Relaxed structures: P3121 GeO2(01-11) on C2/m HgCdO2(11-1)

2 cells of GeO2(01-11) on 3 of HgCdO2(11-1), with [11-2-3] along [011]; the film is strained by +1.8% and −2.7% in the plane and +0.9% along its normal. The learned potential PET-MAD placed the film on the substrate, for up to three pairs of terminations. DFT then relaxed up to 6 Å on each side of the interface, with the rest of the substrate held and the rest of the film rigid, and the same atoms of each slab alone.

The interface (24 Cd, 36 Ge, 24 Hg and 120 O atoms), relaxed in r2SCAN+rVV10:
204
Lattice="3.1272 6.6349 0 -7.2888 6.6349 0 0 0 56" pbc="T T F"
O -5.101 5.25 6.515
O -1.629 5.25 6.515
O 1.843 5.25 6.515
Hg -5.25 7.175 6.887
Hg -1.778 7.175 6.887
Hg 1.694 7.175 6.887
Cd -3.352 3.952 7.014
Cd 0.12 3.952 7.014
Cd -3.696 10.587 7.014
O -1.594 2.471 7.321
O -5.411 9.106 7.321
O -1.939 9.106 7.321
O -3.344 4.143 9.287
O 0.128 4.143 9.287
O -3.689 10.778 9.287
Cd -1.611 2.713 9.683
Cd -5.427 9.348 9.683
Cd -1.955 9.348 9.683
Hg -3.518 6.043 9.758
Hg -0.046 6.043 9.758
Hg -3.863 12.678 9.758
O 0.124 1.307 10.225
O -3.693 7.942 10.225
O -0.221 7.942 10.225
O -1.609 3.066 11.959
O -5.426 9.7 11.959
O -1.954 9.7 11.959
Cd 0.129 1.651 12.522
Hg -5.252 4.968 12.522
Hg -1.779 4.968 12.522
Hg 1.692 4.968 12.522
Cd -3.688 8.286 12.522
Cd -0.216 8.286 12.522
O -5.422 6.871 13.086
O -1.95 6.871 13.086
O 1.522 6.871 13.086
O 0.136 2.072 14.791
O -3.681 8.707 14.791
O -0.209 8.707 14.791
Hg -3.507 3.974 15.355
Hg -0.035 3.974 15.355
Cd -5.415 7.292 15.355
Cd -1.943 7.292 15.355
Cd 1.529 7.292 15.355
Hg -3.852 10.609 15.355
O -3.677 5.877 15.918
O -0.205 5.877 15.918
O -4.022 12.512 15.918
O -5.408 7.713 17.624
O -1.936 7.713 17.624
O 1.536 7.713 17.624
Hg -1.762 2.981 18.187
Cd -3.671 6.298 18.187
Cd -0.198 6.298 18.187
Hg -5.579 9.616 18.187
Hg -2.107 9.616 18.187
Cd -4.015 12.933 18.187
O -1.933 4.883 18.751
O 1.539 4.883 18.751
O -2.277 11.518 18.751
O -7.136 6.72 20.456
O -3.664 6.72 20.456
O -0.192 6.72 20.456
Hg -0.017 1.987 21.02
Cd -5.398 5.305 21.02
Cd -1.926 5.305 21.02
Cd 1.546 5.305 21.02
Hg -3.834 8.622 21.02
Hg -0.362 8.622 21.02
O -3.66 3.89 21.583
O -0.188 3.89 21.583
O -4.005 10.525 21.583
O -1.874 5.643 23.312
O -5.345 5.706 23.28
O 1.562 5.683 23.328
Cd -3.619 4.255 23.843
Hg -2.044 7.547 23.791
Cd -3.958 10.901 23.809
Cd -0.148 4.251 23.884
Hg -5.533 7.582 23.859
Hg 1.417 7.573 23.891
O -2.218 9.451 24.268
O -1.852 2.832 24.433
O -5.717 9.468 24.426
O -3.794 11.242 26.03
O -3.657 4.626 26.121
O -0.14 4.529 26.261
Hg -3.734 6.561 26.598
Cd -2.111 9.675 26.56
Cd -1.935 3.32 26.707
Hg -0.222 6.469 26.738
Cd -5.567 9.871 26.651
Hg -3.965 13.005 26.826
O -0.312 8.401 27.112
O -3.87 8.459 27.094
O 0.03 1.634 27.553
O -5.244 10.607 28.699
O -2.223 10.502 28.893
O -2.567 5.333 28.967
Ge -0.517 1.739 29.206
O -1.596 3.072 29.261
O -5.18 6.518 29.332
Ge -4.211 5.061 29.534
O 1.747 6.846 29.501
Ge -3.86 10.298 29.598
O 0.603 1.9 30.521
Ge -1.847 4.356 30.486
O -3.765 8.758 30.487
Ge -5.155 7.729 30.594
O -0.264 5.195 30.683
Ge 0.611 6.641 30.764
O -0.286 8.094 31.04
O -3.822 11.483 30.97
O -3.554 4.581 31.107
O -1.496 3.377 32.017
O -5.161 6.903 32.132
Ge -4.705 11.394 32.43
O 1.612 6.365 32.46
O -2.242 6.817 32.514
Ge -1.207 8.222 32.513
O 1.426 3.493 32.586
O -2.14 9.657 32.654
Ge -0.229 3.464 33.17
Ge -3.828 6.767 33.23
O -0.095 8.142 33.866
O -3.739 11.46 33.866
Ge 1.489 7.432 34.003
Ge -2.155 10.749 34.003
O -0.318 1.94 34.064
O -3.962 5.257 34.064
O -0.326 4.782 34.357
O -3.971 8.1 34.357
O 1.605 6.598 35.531
O -2.039 9.916 35.531
O -2.26 3.41 35.896
Ge -1.131 4.752 35.907
O -5.904 6.727 35.896
Ge -4.775 8.069 35.907
O -1.965 6.274 36.022
O -5.61 9.592 36.022
Ge 2.947 6.625 36.654
Ge -0.697 9.943 36.654
O -0.07 4.676 37.3
O -3.715 7.994 37.3
Ge 1.514 3.966 37.437
Ge -2.13 7.283 37.437
O -0.81 8.426 37.498
O -4.455 11.744 37.498
O -0.302 1.316 37.791
O -3.946 4.634 37.791
O -2.015 6.45 38.965
O -5.659 9.767 38.965
Ge -1.106 1.286 39.341
Ge -4.751 4.604 39.341
O 0.892 6.579 39.33
O -2.752 9.896 39.33
O -1.941 2.808 39.456
O -5.585 6.126 39.456
Ge -0.673 6.477 40.089
Ge -4.317 9.794 40.089
O -0.046 1.21 40.735
O -3.69 4.528 40.735
Ge -2.106 3.817 40.871
O -0.786 4.96 40.932
Ge -5.75 7.135 40.871
O -4.43 8.278 40.932
O -0.794 7.802 41.226
O -4.439 11.12 41.226
O -1.99 2.984 42.399
O -5.635 6.301 42.399
O 0.917 3.113 42.764
Ge 2.046 4.455 42.776
O -2.728 6.43 42.764
Ge -1.599 7.772 42.776
O 1.211 5.977 42.89
O -2.433 9.295 42.89
Ge -0.649 3.038 43.514
Ge -4.293 6.355 43.514
O -0.658 1.441 44.201
O -4.302 4.758 44.201
Ge 1.128 7.015 44.278
O -0.549 7.696 44.299
Ge -2.516 10.333 44.278
O -4.193 11.013 44.299
O -0.82 4.32 44.657
O -4.464 7.638 44.657
O 1.285 6.144 45.773
O -2.359 9.462 45.773
O -2.484 2.612 46.17
Ge -1.604 4.172 46.241
O -6.128 5.93 46.17
Ge -5.248 7.49 46.241
Ge -0.935 8.587 46.238
Ge -4.58 11.905 46.238
O 0.933 2.173 46.348
O -2.712 5.49 46.348
O -0.429 4.242 47.492
O -1.213 7.502 47.489
O -4.073 7.559 47.492
O -4.858 10.819 47.489
Ge 0.931 3.163 47.859
Ge -2.713 6.481 47.859
O 0.998 2.349 49.297
O -2.647 5.666 49.297

The strained slab of P3121 GeO2(01-11) alone (36 Ge and 72 O atoms), relaxed in r2SCAN+rVV10:
108
Lattice="3.1272 6.6349 0 -7.2888 6.6349 0 0 0 35.84" pbc="T T F"
O -3.45 4.786 7.119
Ge -4.432 4.896 8.425
O -5.717 9.497 8.414
O -2.671 10.291 8.446
O -1.227 3.341 8.799
O 2.026 7.299 8.815
O -5.382 6.372 8.868
Ge 0.011 2.166 9.025
Ge -4.153 9.93 9.245
Ge -1.635 4.507 10.038
O -3.288 4.992 9.977
O -0.104 5.475 9.958
Ge 0.911 6.858 10.061
Ge -5.207 7.341 10.273
O -3.888 8.505 10.261
O -4.333 11.369 10.328
O 0.563 1.585 10.583
O -0.067 8.204 10.591
O -1.419 3.639 11.588
O -5.106 6.506 11.784
O 1.709 6.372 12.024
O -2.144 6.81 12.041
Ge -1.076 8.196 12.016
Ge -4.71 11.392 12.012
O -1.954 9.685 12.14
O 1.498 3.444 12.26
Ge -0.157 3.418 12.752
Ge -3.716 6.709 12.797
O -0.022 8.093 13.418
O -3.667 11.411 13.418
O -0.245 1.891 13.616
O -3.89 5.208 13.616
Ge 1.562 7.383 13.555
Ge -2.082 10.7 13.555
O -0.254 4.733 13.909
O -3.898 8.05 13.909
O 1.677 6.549 15.083
O -1.967 9.867 15.083
O -2.187 3.361 15.448
O -5.832 6.678 15.448
Ge -1.058 4.703 15.459
Ge -4.703 8.02 15.459
O -1.893 6.225 15.574
O -5.537 9.543 15.574
Ge 3.02 6.576 16.206
Ge -0.625 9.894 16.206
O 0.002 4.627 16.852
O -3.642 7.944 16.852
Ge 1.587 3.917 16.989
Ge -2.058 7.234 16.989
O -0.738 8.377 17.05
O -4.382 11.695 17.05
O -0.229 1.267 17.343
O -3.874 4.585 17.343
O -1.942 6.401 18.517
O -5.587 9.718 18.517
Ge -1.034 1.237 18.893
Ge -4.678 4.554 18.893
O 0.965 6.529 18.882
O -2.68 9.847 18.882
O -1.868 2.759 19.008
O -5.512 6.077 19.008
Ge -0.6 6.428 19.641
Ge -4.245 9.745 19.641
O 0.027 1.161 20.287
O -3.618 4.479 20.287
Ge -2.033 3.768 20.423
Ge -5.677 7.086 20.423
O -0.713 4.911 20.484
O -4.357 8.229 20.484
O -0.722 7.753 20.778
O -4.366 11.071 20.778
O -1.918 2.935 21.951
O -5.562 6.252 21.951
O 0.989 3.063 22.316
O -2.655 6.381 22.316
Ge -1.526 7.723 22.327
Ge -5.17 11.041 22.327
O 1.284 5.928 22.442
O -2.36 9.246 22.442
Ge -0.577 2.988 23.066
Ge -4.221 6.306 23.066
O -0.585 1.392 23.753
O -4.23 4.709 23.753
Ge 1.201 6.966 23.829
Ge -2.444 10.284 23.829
O -0.476 7.647 23.851
O -4.121 10.964 23.851
O -0.747 4.271 24.209
O -4.392 7.589 24.209
O 1.358 6.095 25.324
O -2.287 9.413 25.324
O -2.411 2.563 25.722
O -6.056 5.881 25.722
Ge -1.531 4.123 25.793
Ge -5.176 7.441 25.793
Ge -0.863 8.538 25.79
Ge -4.507 11.855 25.79
O -2.639 5.441 25.9
O -6.283 8.758 25.9
O -0.356 4.193 27.044
O -4.001 7.51 27.044
O -1.141 7.452 27.041
O -4.785 10.77 27.041
Ge 1.004 3.114 27.411
Ge -2.641 6.431 27.411
O 1.07 2.3 28.849
O -2.574 5.617 28.849
